Relaxed structures from a DFT study of these cases:
- a 2-atom Rh cluster on α-cristobalite SiO2(101) with 4.9 F per nm²
- a single Rh adatom on α-cristobalite SiO2(101) with 4.9 F per nm²
- a 3-atom Rh cluster on α-cristobalite SiO2(101) with 4.9 F per nm²
- a 4-atom Rh cluster on α-cristobalite SiO2(101) with 4.9 F per nm²
- a 5-atom Rh cluster on α-cristobalite SiO2(101) with 4.9 F per nm²
- a 6-atom Rh cluster on α-cristobalite SiO2(101) with 4.9 F per nm²

They can include metastable forms and reference structures, such as a clean host or a free molecule. Learned potentials proposed many of the starting structures, and made any amorphous part.

A slab (F8H8O56Rh3Si32, net moment 1 μB), relaxed in rev-vdW-DF2 with the first 40 atoms held:
107
Lattice="12.8567 0 0 -2.0524 12.6918 0 0 0 26.7" pbc="T T F"
H 7.08 2.814 2
H 3.353 5.987 2
H -0.375 9.16 2
H 8.755 12.333 2
H 1.73 0.184 2.474
H 10.859 3.357 2.474
H 7.132 6.53 2.474
H 3.405 9.703 2.474
O 5.86 1.102 3.332
O 2.133 4.275 3.332
O 11.262 7.448 3.332
O 7.535 10.621 3.332
Si 6.589 2.542 3.355
Si 2.862 5.715 3.355
Si -0.866 8.888 3.355
Si 8.264 12.061 3.355
Si 2.254 0.294 3.843
O 9.267 0.518 3.774
Si 11.383 3.467 3.843
O 5.539 3.691 3.774
Si 7.656 6.64 3.843
O 1.812 6.864 3.774
Si 3.929 9.813 3.843
O 10.941 10.037 3.774
O 0 2.816 3.898
O 9.129 5.989 3.898
O 5.402 9.162 3.898
O 1.675 12.335 3.898
Si 5.232 0.017 4.345
O 2.383 1.84 4.29
Si 1.505 3.19 4.345
O 11.512 5.013 4.29
Si 10.634 6.363 4.345
O 7.785 8.186 4.29
Si 6.907 9.536 4.345
O 4.058 11.359 4.29
O 7.806 2.578 4.414
O 4.078 5.75 4.414
O 0.351 8.923 4.414
O 9.48 12.096 4.414
Si 9.104 1.715 4.867
O 10.416 2.674 4.894
Si 5.375 4.885 4.87
O 6.691 5.839 4.889
Si 1.648 8.063 4.86
O 2.955 9.027 4.892
Si 10.78 11.235 4.857
O -0.766 12.194 4.893
O 5.277 0.679 5.832
O 1.56 3.833 5.841
O 10.652 6.992 5.854
O 6.955 10.157 5.853
O 5.17 4.218 6.336
O 10.58 10.622 6.347
O 8.913 1.107 6.366
O 1.392 7.5 6.364
Si 4.754 0.343 7.323
O 0.287 2.092 7.325
Si 1.039 3.53 7.343
O 2.027 11.555 7.278
Si 10.217 6.729 7.399
O 5.835 8.345 7.422
Si 6.479 9.809 7.373
O 9.529 5.261 7.478
O 3.7 6.95 7.55
O 3.639 1.417 7.8
O 7.327 3.757 7.824
Si 5.821 4.396 7.822
O -0.016 4.673 7.799
Si 2.232 7.55 7.761
O -0.121 10.084 7.821
Si -1.594 10.781 7.812
O 5.359 10.935 7.808
O 11.044 0.565 7.895
Si 9.562 1.234 7.856
O 9.163 7.85 7.91
O -1.407 12.343 8.221
Si 12.556 0.961 8.319
O 9.706 2.779 8.325
O 5.923 5.914 8.285
O 2.309 9.135 8.283
Si 1.373 10.472 8.277
O 5.99 0.4 8.375
O 2.269 3.568 8.406
Si 8.802 4.128 8.377
O 11.529 6.85 8.368
O 7.732 10.002 8.407
Si 5.083 7.328 8.539
Si 3.545 2.665 8.837
Si -0.084 5.924 8.828
Si 5.218 12.202 8.804
O 8.6 0.418 8.888
O 4.903 3.531 8.861
O 1.33 6.738 8.87
Si 8.998 9.121 8.907
O 10.335 10.04 8.897
F 12.589 1.51 9.808
F 6.596 7.655 9.802
F 1.393 11.053 9.759
F 8.734 4.63 9.881
Rh 3.984 9.04 9.873
F 3.297 2.123 10.305
F -0.326 5.406 10.305
F 4.9 11.61 10.258
F 8.869 8.695 10.427
Rh 3.689 6.781 10.526
Rh 5.58 8.009 11.44

A slab (F8H8O56Rh3Si32, net moment 3 μB), relaxed in PBEsol with the first 40 atoms held:
107
Lattice="12.8567 0 0 -2.0524 12.6918 0 0 0 26.7" pbc="T T F"
H 7.08 2.814 2
H 3.353 5.987 2
H -0.375 9.16 2
H 8.755 12.333 2
H 1.73 0.184 2.474
H 10.859 3.357 2.474
H 7.132 6.53 2.474
H 3.405 9.703 2.474
O 5.86 1.102 3.332
O 2.133 4.275 3.332
O 11.262 7.448 3.332
O 7.535 10.621 3.332
Si 6.589 2.542 3.355
Si 2.862 5.715 3.355
Si -0.866 8.888 3.355
Si 8.264 12.061 3.355
Si 2.254 0.294 3.843
O 9.267 0.518 3.774
Si 11.383 3.467 3.843
O 5.539 3.691 3.774
Si 7.656 6.64 3.843
O 1.812 6.864 3.774
Si 3.929 9.813 3.843
O 10.941 10.037 3.774
O 0 2.816 3.898
O 9.129 5.989 3.898
O 5.402 9.162 3.898
O 1.675 12.335 3.898
Si 5.232 0.017 4.345
O 2.383 1.84 4.29
Si 1.505 3.19 4.345
O 11.512 5.013 4.29
Si 10.634 6.363 4.345
O 7.785 8.186 4.29
Si 6.907 9.536 4.345
O 4.058 11.359 4.29
O 7.806 2.578 4.414
O 4.078 5.75 4.414
O 0.351 8.923 4.414
O 9.48 12.096 4.414
Si 9.107 1.718 4.861
O 10.414 2.674 4.884
Si 5.378 4.891 4.858
O 6.686 5.848 4.882
Si 1.651 8.064 4.858
O 2.959 9.022 4.882
Si 10.781 11.236 4.862
O -0.767 12.193 4.881
O 5.257 0.641 5.845
O 1.545 3.831 5.837
O 10.662 6.984 5.845
O 6.943 10.157 5.845
O 8.902 1.146 6.37
O 5.171 4.302 6.354
O 1.445 7.475 6.352
O 10.579 10.663 6.363
Si 4.712 0.373 7.345
O 0.28 2.083 7.304
Si 0.992 3.538 7.331
Si 10.108 6.728 7.347
O 5.624 8.45 7.347
Si 6.396 9.873 7.342
O 9.355 5.29 7.363
O 1.936 11.618 7.377
O 5.343 11.049 7.732
O 3.663 1.529 7.766
O -0.075 4.682 7.751
O 9.067 7.895 7.75
O 11.018 0.659 7.891
Si 9.543 1.31 7.857
O 7.251 3.776 7.925
Si 5.783 4.455 7.852
O 3.526 6.938 7.919
Si 2.056 7.615 7.852
O -0.19 10.127 7.917
Si -1.666 10.797 7.865
Si 12.527 0.999 8.347
O 9.663 2.854 8.314
O 5.944 6.008 8.285
O 2.217 9.167 8.293
O -1.487 12.354 8.296
O 5.946 0.442 8.4
O 2.201 3.602 8.408
Si 8.749 4.186 8.372
O 11.329 6.76 8.412
Si 5.029 7.336 8.356
O 7.594 9.924 8.422
Si 1.312 10.502 8.369
Si 3.499 2.74 8.833
Si -0.231 5.89 8.824
Si 5.18 12.25 8.793
O 8.56 0.5 8.886
O 4.806 3.684 8.882
O 1.078 6.834 8.872
Si 8.907 9.081 8.857
O 10.226 10.006 8.881
F -0.178 1.73 9.77
F 8.763 4.752 9.845
F 5.052 7.904 9.829
F 1.344 11.06 9.845
F 3.278 2.153 10.278
F -0.443 5.299 10.268
F 8.694 8.422 10.27
F 4.987 11.675 10.26
Rh 7.518 12.275 10.88
Rh 11.765 0.244 11.411
Rh 8.758 11.101 12.473

A slab (F8H8O56Rh3Si32, net moment 3 μB), relaxed in rev-vdW-DF2 with the first 40 atoms held:
107
Lattice="12.8567 0 0 -2.0524 12.6918 0 0 0 26.7" pbc="T T F"
H 7.08 2.814 2
H 3.353 5.987 2
H -0.375 9.16 2
H 8.755 12.333 2
H 1.73 0.184 2.474
H 10.859 3.357 2.474
H 7.132 6.53 2.474
H 3.405 9.703 2.474
O 5.86 1.102 3.332
O 2.133 4.275 3.332
O 11.262 7.448 3.332
O 7.535 10.621 3.332
Si 6.589 2.542 3.355
Si 2.862 5.715 3.355
Si -0.866 8.888 3.355
Si 8.264 12.061 3.355
Si 2.254 0.294 3.843
O 9.267 0.518 3.774
Si 11.383 3.467 3.843
O 5.539 3.691 3.774
Si 7.656 6.64 3.843
O 1.812 6.864 3.774
Si 3.929 9.813 3.843
O 10.941 10.037 3.774
O 0 2.816 3.898
O 9.129 5.989 3.898
O 5.402 9.162 3.898
O 1.675 12.335 3.898
Si 5.232 0.017 4.345
O 2.383 1.84 4.29
Si 1.505 3.19 4.345
O 11.512 5.013 4.29
Si 10.634 6.363 4.345
O 7.785 8.186 4.29
Si 6.907 9.536 4.345
O 4.058 11.359 4.29
O 7.806 2.578 4.414
O 4.078 5.75 4.414
O 0.351 8.923 4.414
O 9.48 12.096 4.414
Si 9.104 1.715 4.867
O 10.416 2.673 4.894
Si 5.377 4.888 4.865
O 6.688 5.847 4.892
Si 1.65 8.06 4.865
O 2.961 9.021 4.892
Si 10.779 11.233 4.867
O -0.765 12.192 4.891
O 5.257 0.654 5.844
O 1.548 3.848 5.834
O 10.662 6.994 5.845
O 6.943 10.17 5.844
O 8.889 1.124 6.37
O 5.163 4.283 6.357
O 1.435 7.458 6.356
O 10.566 10.64 6.362
Si 4.692 0.372 7.338
O 0.269 2.078 7.265
Si 0.974 3.543 7.321
O 9.35 5.271 7.336
Si 10.089 6.722 7.341
O 5.62 8.435 7.318
Si 6.376 9.874 7.335
O 1.924 11.607 7.346
O -0.107 4.679 7.74
O 9.032 7.882 7.741
O 5.306 11.04 7.726
O 3.629 1.522 7.756
O 11.012 0.618 7.893
Si 9.533 1.278 7.86
O 7.25 3.745 7.926
Si 5.78 4.432 7.857
O 3.524 6.912 7.92
Si 2.052 7.595 7.857
O -0.194 10.097 7.917
Si -1.672 10.773 7.866
Si 12.529 0.989 8.312
O 9.672 2.829 8.307
O 5.952 5.992 8.28
Si 5.034 7.322 8.341
O 2.224 9.154 8.289
O -1.485 12.338 8.282
O 5.921 0.441 8.407
O 2.174 3.599 8.414
Si 8.755 4.164 8.358
O 11.302 6.759 8.421
O 7.569 9.926 8.428
Si 1.313 10.49 8.354
Si 3.473 2.729 8.836
Si -0.256 5.882 8.828
Si 5.154 12.24 8.799
O 8.549 0.471 8.892
O 4.79 3.666 8.886
O 1.063 6.819 8.877
Si 8.88 9.068 8.855
O 10.207 9.991 8.883
F -0.198 1.703 9.745
F 8.779 4.751 9.829
F 5.067 7.914 9.811
F 1.348 11.072 9.828
F 3.247 2.129 10.28
F -0.469 5.272 10.27
F 8.664 8.405 10.27
F 4.949 11.645 10.26
Rh 7.554 12.232 11.015
Rh 11.822 0.207 11.563
Rh 8.791 11.059 12.651

A slab (F8H8O56Rh4Si32, net moment 6 μB), relaxed in r2SCAN+rVV10 with the first 40 atoms held:
108
Lattice="12.8567 0 0 -2.0524 12.6918 0 0 0 26.7" pbc="T T F"
H 7.08 2.814 2
H 3.353 5.987 2
H -0.375 9.16 2
H 8.755 12.333 2
H 1.73 0.184 2.474
H 10.859 3.357 2.474
H 7.132 6.53 2.474
H 3.405 9.703 2.474
O 5.86 1.102 3.332
O 2.133 4.275 3.332
O 11.262 7.448 3.332
O 7.535 10.621 3.332
Si 6.589 2.542 3.355
Si 2.862 5.715 3.355
Si -0.866 8.888 3.355
Si 8.264 12.061 3.355
Si 2.254 0.294 3.843
O 9.267 0.518 3.774
Si 11.383 3.467 3.843
O 5.539 3.691 3.774
Si 7.656 6.64 3.843
O 1.812 6.864 3.774
Si 3.929 9.813 3.843
O 10.941 10.037 3.774
O 0 2.816 3.898
O 9.129 5.989 3.898
O 5.402 9.162 3.898
O 1.675 12.335 3.898
Si 5.232 0.017 4.345
O 2.383 1.84 4.29
Si 1.505 3.19 4.345
O 11.512 5.013 4.29
Si 10.634 6.363 4.345
O 7.785 8.186 4.29
Si 6.907 9.536 4.345
O 4.058 11.359 4.29
O 7.806 2.578 4.414
O 4.078 5.75 4.414
O 0.351 8.923 4.414
O 9.48 12.096 4.414
Si 9.104 1.719 4.848
Si 5.373 4.89 4.843
Si 1.65 8.067 4.84
Si 10.78 11.239 4.841
O 10.409 2.674 4.866
O 6.683 5.835 4.86
O 2.945 9.03 4.863
O -0.775 12.198 4.865
O 5.265 0.647 5.837
O 1.552 3.834 5.829
O 10.641 7 5.835
O 6.951 10.158 5.832
O 8.923 1.14 6.347
O 5.182 4.221 6.3
O 1.428 7.495 6.331
O 10.614 10.64 6.329
O 0.27 2.149 7.336
Si 1.007 3.58 7.319
Si 10.122 6.779 7.346
Si 6.408 9.94 7.342
Si 4.763 0.451 7.352
O 9.378 5.349 7.407
O 5.573 8.591 7.442
O 1.937 11.726 7.436
O 3.681 6.961 7.624
Si 5.831 4.539 7.745
O -0.041 4.739 7.726
Si 2.236 7.61 7.734
O 5.42 11.184 7.684
Si 9.554 1.326 7.826
O 3.775 1.665 7.756
O 9.113 7.942 7.804
Si -1.615 10.821 7.805
O 11.022 0.656 7.896
O 7.261 3.78 7.879
O -0.138 10.156 7.883
O 6.049 6.084 8.001
O 9.697 2.886 8.214
O 2.306 9.2 8.177
O -1.46 12.385 8.189
Si 12.535 1.009 8.304
Si 8.755 4.188 8.327
Si 1.365 10.512 8.316
O 5.988 0.508 8.399
O 2.21 3.648 8.394
O 11.399 6.836 8.351
O 7.671 10.058 8.36
Si 5.144 7.396 8.536
Si -0.162 5.981 8.737
Si 3.556 2.869 8.801
O 1.193 6.874 8.793
Si 8.931 9.178 8.83
O 10.267 10.089 8.843
Si 5.24 12.334 8.783
O 8.584 0.593 8.887
O 4.795 3.916 8.866
F 6.496 7.837 9.585
F 12.592 1.541 9.785
F 8.752 4.681 9.823
F 1.42 10.933 9.837
Rh 3.741 8.611 10.121
F -0.319 5.471 10.226
F 4.994 11.678 10.197
F 3.388 2.3 10.255
Rh 4.306 5.979 10.346
F 8.811 8.694 10.319
Rh 2.149 6.928 10.961
Rh 5.452 7.75 11.612

A slab (F8H8O56Rh4Si32), relaxed in r2SCAN+rVV10 with the first 40 atoms held:
108
Lattice="12.8567 0 0 -2.0524 12.6918 0 0 0 26.7" pbc="T T F"
H 7.08 2.814 2
H 3.353 5.987 2
H -0.375 9.16 2
H 8.755 12.333 2
H 1.73 0.184 2.474
H 10.859 3.357 2.474
H 7.132 6.53 2.474
H 3.405 9.703 2.474
O 5.86 1.102 3.332
O 2.133 4.275 3.332
O 11.262 7.448 3.332
O 7.535 10.621 3.332
Si 6.589 2.542 3.355
Si 2.862 5.715 3.355
Si -0.866 8.888 3.355
Si 8.264 12.061 3.355
Si 2.254 0.294 3.843
O 9.267 0.518 3.774
Si 11.383 3.467 3.843
O 5.539 3.691 3.774
Si 7.656 6.64 3.843
O 1.812 6.864 3.774
Si 3.929 9.813 3.843
O 10.941 10.037 3.774
O 0 2.816 3.898
O 9.129 5.989 3.898
O 5.402 9.162 3.898
O 1.675 12.335 3.898
Si 5.232 0.017 4.345
O 2.383 1.84 4.29
Si 1.505 3.19 4.345
O 11.512 5.013 4.29
Si 10.634 6.363 4.345
O 7.785 8.186 4.29
Si 6.907 9.536 4.345
O 4.058 11.359 4.29
O 7.806 2.578 4.414
O 4.078 5.75 4.414
O 0.351 8.923 4.414
O 9.48 12.096 4.414
Si 9.107 1.712 4.847
Si 5.375 4.892 4.846
Si 1.649 8.067 4.843
Si 10.776 11.239 4.844
O 10.4 2.681 4.861
O 6.679 5.847 4.866
O 2.954 9.021 4.866
O -0.768 12.18 4.859
O 5.289 0.668 5.821
O 1.52 3.81 5.837
O 10.669 7.008 5.83
O 6.931 10.173 5.831
O 8.945 1.052 6.307
O 5.159 4.327 6.343
O 1.448 7.5 6.342
O 10.573 10.622 6.324
Si 4.701 0.453 7.299
Si 10.105 6.81 7.325
Si 6.349 9.971 7.317
O 1.862 11.729 7.306
Si 0.978 3.615 7.35
O 9.28 5.429 7.364
O 5.585 8.549 7.358
O 0.273 2.199 7.503
O 3.675 1.647 7.65
O -0.018 4.843 7.694
O 9.128 8.045 7.7
O 5.333 11.162 7.697
Si 9.562 1.306 7.789
Si 5.773 4.517 7.827
Si 2.036 7.698 7.833
Si -1.674 10.956 7.785
O 7.233 3.859 7.904
O 3.499 7.034 7.944
O -0.235 10.211 7.927
O 11.014 0.647 7.958
O 9.63 2.903 8.008
O -1.484 12.529 7.997
O 5.907 6.078 8.22
O 2.188 9.269 8.207
Si 8.758 4.207 8.272
Si 5.013 7.407 8.335
Si 1.284 10.588 8.272
O 5.884 0.48 8.394
O 2.234 3.732 8.38
O 11.302 6.828 8.406
O 7.552 10.012 8.396
Si 12.467 1.148 8.598
Si 3.501 2.823 8.741
O 8.51 0.629 8.822
Si -0.232 5.993 8.795
Si 8.893 9.219 8.768
Si 5.175 12.36 8.773
O 4.808 3.745 8.867
O 1.035 6.986 8.87
O 10.151 10.247 8.853
F 11.717 2.509 9.492
F 8.86 4.641 9.782
F 5.08 7.941 9.813
F 1.372 11.182 9.755
F 3.285 2.107 10.141
Rh 1.683 0.096 10.159
F -0.422 5.383 10.227
F 8.756 8.634 10.221
F 4.977 11.744 10.204
Rh 10.617 11.402 10.845
Rh 12.52 1.187 10.959
Rh -1.013 12.643 12.487

A slab (F8H8O56Rh4Si32, net moment 4 μB), relaxed in r2SCAN+rVV10 with the first 40 atoms held:
108
Lattice="12.8567 0 0 -2.0524 12.6918 0 0 0 26.7" pbc="T T F"
H 7.08 2.814 2
H 3.353 5.987 2
H -0.375 9.16 2
H 8.755 12.333 2
H 1.73 0.184 2.474
H 10.859 3.357 2.474
H 7.132 6.53 2.474
H 3.405 9.703 2.474
O 5.86 1.102 3.332
O 2.133 4.275 3.332
O 11.262 7.448 3.332
O 7.535 10.621 3.332
Si 6.589 2.542 3.355
Si 2.862 5.715 3.355
Si -0.866 8.888 3.355
Si 8.264 12.061 3.355
Si 2.254 0.294 3.843
O 9.267 0.518 3.774
Si 11.383 3.467 3.843
O 5.539 3.691 3.774
Si 7.656 6.64 3.843
O 1.812 6.864 3.774
Si 3.929 9.813 3.843
O 10.941 10.037 3.774
O 0 2.816 3.898
O 9.129 5.989 3.898
O 5.402 9.162 3.898
O 1.675 12.335 3.898
Si 5.232 0.017 4.345
O 2.383 1.84 4.29
Si 1.505 3.19 4.345
O 11.512 5.013 4.29
Si 10.634 6.363 4.345
O 7.785 8.186 4.29
Si 6.907 9.536 4.345
O 4.058 11.359 4.29
O 7.806 2.578 4.414
O 4.078 5.75 4.414
O 0.351 8.923 4.414
O 9.48 12.096 4.414
Si 9.102 1.716 4.848
Si 5.377 4.892 4.846
Si 1.648 8.066 4.844
Si 10.776 11.239 4.842
O 10.407 2.674 4.864
O 6.68 5.849 4.867
O 2.956 9.015 4.868
O -0.775 12.19 4.867
O 5.272 0.633 5.838
O 1.536 3.812 5.837
O 10.663 6.999 5.834
O 6.958 10.168 5.823
O 8.9 1.121 6.327
O 5.182 4.318 6.341
O 1.433 7.479 6.332
O 10.554 10.646 6.327
O 0.252 2.077 7.315
Si 0.994 3.511 7.326
O 9.413 5.258 7.315
Si 10.147 6.692 7.329
Si 6.43 9.946 7.326
Si 4.794 0.383 7.364
O 5.709 8.49 7.383
O 2 11.635 7.405
O 3.712 1.532 7.739
O 5.415 11.106 7.714
Si 9.495 1.254 7.823
Si 5.796 4.463 7.83
O -0.062 4.655 7.753
O 3.551 6.989 7.825
Si 2.061 7.619 7.814
O 9.089 7.82 7.8
O -0.146 10.154 7.758
Si -1.621 10.79 7.785
O 10.976 0.595 7.88
O 7.27 3.816 7.893
O 9.674 2.815 8.231
O -1.522 12.332 8.245
Si 12.481 0.968 8.3
Si 8.789 4.149 8.304
O 5.935 6.02 8.263
Si 5.043 7.352 8.286
O 2.184 9.15 8.293
O 7.704 9.967 8.327
Si 1.326 10.512 8.329
O 6.011 0.485 8.403
O 2.208 3.558 8.386
O 11.373 6.744 8.376
O 8.496 0.524 8.837
Si 3.529 2.728 8.798
O 4.81 3.703 8.847
Si -0.195 5.874 8.798
O 1.127 6.788 8.829
Si 8.969 9.099 8.763
O 10.312 9.967 8.829
Si 5.05 12.082 8.997
F 3.819 11.051 9.619
F 12.508 1.536 9.769
F 8.835 4.725 9.77
F 4.988 7.893 9.788
F 1.139 11.018 9.806
F 3.322 2.154 10.244
F -0.418 5.317 10.247
F 8.724 8.584 10.26
Rh 6.471 12.316 10.773
Rh 5.294 10.057 10.994
Rh 7.483 9.935 11.785
Rh 6.022 11.384 12.96

A slab (F8H8O56Rh4Si32), relaxed in r2SCAN+rVV10 with the first 40 atoms held:
108
Lattice="12.8567 0 0 -2.0524 12.6918 0 0 0 26.7" pbc="T T F"
H 7.08 2.814 2
H 3.353 5.987 2
H -0.375 9.16 2
H 8.755 12.333 2
H 1.73 0.184 2.474
H 10.859 3.357 2.474
H 7.132 6.53 2.474
H 3.405 9.703 2.474
O 5.86 1.102 3.332
O 2.133 4.275 3.332
O 11.262 7.448 3.332
O 7.535 10.621 3.332
Si 6.589 2.542 3.355
Si 2.862 5.715 3.355
Si -0.866 8.888 3.355
Si 8.264 12.061 3.355
Si 2.254 0.294 3.843
O 9.267 0.518 3.774
Si 11.383 3.467 3.843
O 5.539 3.691 3.774
Si 7.656 6.64 3.843
O 1.812 6.864 3.774
Si 3.929 9.813 3.843
O 10.941 10.037 3.774
O 0 2.816 3.898
O 9.129 5.989 3.898
O 5.402 9.162 3.898
O 1.675 12.335 3.898
Si 5.232 0.017 4.345
O 2.383 1.84 4.29
Si 1.505 3.19 4.345
O 11.512 5.013 4.29
Si 10.634 6.363 4.345
O 7.785 8.186 4.29
Si 6.907 9.536 4.345
O 4.058 11.359 4.29
O 7.806 2.578 4.414
O 4.078 5.75 4.414
O 0.351 8.923 4.414
O 9.48 12.096 4.414
Si 9.103 1.721 4.847
Si 5.375 4.892 4.848
Si 1.651 8.065 4.845
Si 10.78 11.237 4.848
O 10.409 2.673 4.867
O 6.685 5.838 4.859
O 2.947 9.028 4.864
O -0.775 12.194 4.867
O 5.262 0.652 5.833
O 1.536 3.817 5.835
O 10.66 7 5.833
O 6.933 10.183 5.819
O 8.911 1.145 6.345
O 5.176 4.268 6.318
O 1.444 7.485 6.335
O 10.606 10.644 6.345
Si 4.7 0.427 7.323
Si 0.998 3.588 7.335
Si 10.141 6.745 7.336
O 5.624 8.473 7.33
Si 6.356 9.888 7.298
O 0.249 2.156 7.379
O 9.417 5.305 7.377
O 1.874 11.699 7.352
O 3.698 1.618 7.729
O -0.031 4.767 7.728
O 5.321 11.087 7.67
Si 9.52 1.305 7.835
Si 5.807 4.529 7.788
O 3.603 6.935 7.782
Si 2.157 7.624 7.786
O 9.084 7.896 7.757
Si -1.654 10.814 7.84
O 10.992 0.651 7.911
O 7.262 3.807 7.863
O -0.184 10.15 7.954
O 6.012 6.079 8.103
O 2.279 9.216 8.163
O -1.519 12.371 8.24
Si 12.5 1.017 8.34
O 9.647 2.851 8.278
Si 8.75 4.188 8.326
O 7.615 10.021 8.319
Si 1.34 10.521 8.306
O 5.92 0.447 8.387
O 2.214 3.652 8.394
O 11.382 6.835 8.369
Si 5.069 7.407 8.515
Si 8.882 9.143 8.75
Si 5.178 12.281 8.734
O 8.534 0.511 8.844
Si 3.538 2.826 8.793
O 4.819 3.793 8.843
Si -0.17 5.982 8.783
O 1.153 6.901 8.841
O 10.206 10.045 8.857
F 12.534 1.542 9.82
F 8.738 4.756 9.797
F 1.476 11.004 9.802
Rh 4.304 9.245 10.047
F 3.339 2.227 10.229
F -0.384 5.403 10.225
F 8.556 8.566 10.205
F 4.939 11.594 10.153
Rh 3.915 6.89 10.589
Rh 6.258 7.739 10.556
Rh 4.725 8.398 12.269
F 4.01 8.85 13.947

A slab (F8H8O56Rh4Si32, net moment 6 μB), relaxed in PBEsol with the first 40 atoms held:
108
Lattice="12.8567 0 0 -2.0524 12.6918 0 0 0 26.7" pbc="T T F"
H 7.08 2.814 2
H 3.353 5.987 2
H -0.375 9.16 2
H 8.755 12.333 2
H 1.73 0.184 2.474
H 10.859 3.357 2.474
H 7.132 6.53 2.474
H 3.405 9.703 2.474
O 5.86 1.102 3.332
O 2.133 4.275 3.332
O 11.262 7.448 3.332
O 7.535 10.621 3.332
Si 6.589 2.542 3.355
Si 2.862 5.715 3.355
Si -0.866 8.888 3.355
Si 8.264 12.061 3.355
Si 2.254 0.294 3.843
O 9.267 0.518 3.774
Si 11.383 3.467 3.843
O 5.539 3.691 3.774
Si 7.656 6.64 3.843
O 1.812 6.864 3.774
Si 3.929 9.813 3.843
O 10.941 10.037 3.774
O 0 2.816 3.898
O 9.129 5.989 3.898
O 5.402 9.162 3.898
O 1.675 12.335 3.898
Si 5.232 0.017 4.345
O 2.383 1.84 4.29
Si 1.505 3.19 4.345
O 11.512 5.013 4.29
Si 10.634 6.363 4.345
O 7.785 8.186 4.29
Si 6.907 9.536 4.345
O 4.058 11.359 4.29
O 7.806 2.578 4.414
O 4.078 5.75 4.414
O 0.351 8.923 4.414
O 9.48 12.096 4.414
Si 9.106 1.717 4.86
O 10.415 2.675 4.883
Si 5.378 4.892 4.857
O 6.692 5.839 4.881
Si 1.655 8.065 4.86
O 2.952 9.032 4.878
Si 10.782 11.238 4.854
O -0.769 12.199 4.882
O 5.272 0.643 5.846
O 1.547 3.823 5.842
O 10.641 6.988 5.848
O 6.937 10.15 5.843
O 5.174 4.279 6.348
O 10.596 10.649 6.349
O 8.91 1.14 6.363
O 1.465 7.486 6.362
Si 0.975 3.579 7.332
Si 4.742 0.436 7.359
O 0.206 2.159 7.356
O 9.32 5.353 7.418
Si 10.085 6.779 7.355
O 5.531 8.572 7.443
Si 6.378 9.93 7.356
O 1.894 11.722 7.432
O 3.743 1.663 7.73
O -0.058 4.767 7.718
O 5.389 11.183 7.696
Si 5.802 4.555 7.818
O 3.644 6.965 7.822
Si 2.198 7.652 7.815
O 9.075 7.963 7.775
Si -1.643 10.834 7.839
Si 9.521 1.328 7.858
O -0.174 10.153 7.927
O 10.985 0.639 7.952
O 7.229 3.785 7.951
O 9.681 2.893 8.248
O 6.012 6.087 8.2
O 2.277 9.229 8.231
O -1.477 12.402 8.232
O 5.946 0.501 8.438
Si 12.499 1.019 8.354
O 2.169 3.628 8.429
Si 8.735 4.197 8.38
O 11.333 6.829 8.401
O 7.634 10.059 8.388
Si 1.332 10.532 8.368
Si 5.124 7.444 8.616
Si 3.507 2.821 8.824
Si -0.212 5.98 8.769
O 1.112 6.926 8.847
Si 8.903 9.174 8.846
Si 5.207 12.322 8.816
O 8.541 0.606 8.924
O 4.763 3.87 8.92
O 10.23 10.106 8.882
F 6.31 8.003 9.708
F 12.566 1.561 9.839
F 8.768 4.692 9.881
F 1.365 11.008 9.877
F -0.359 5.422 10.249
F 4.978 11.668 10.239
F 3.347 2.213 10.27
F 8.788 8.631 10.319
Rh 4.241 5.496 10.542
Rh 4.027 8.19 10.569
Rh 2.193 6.704 10.9
Rh 4.427 6.756 12.507
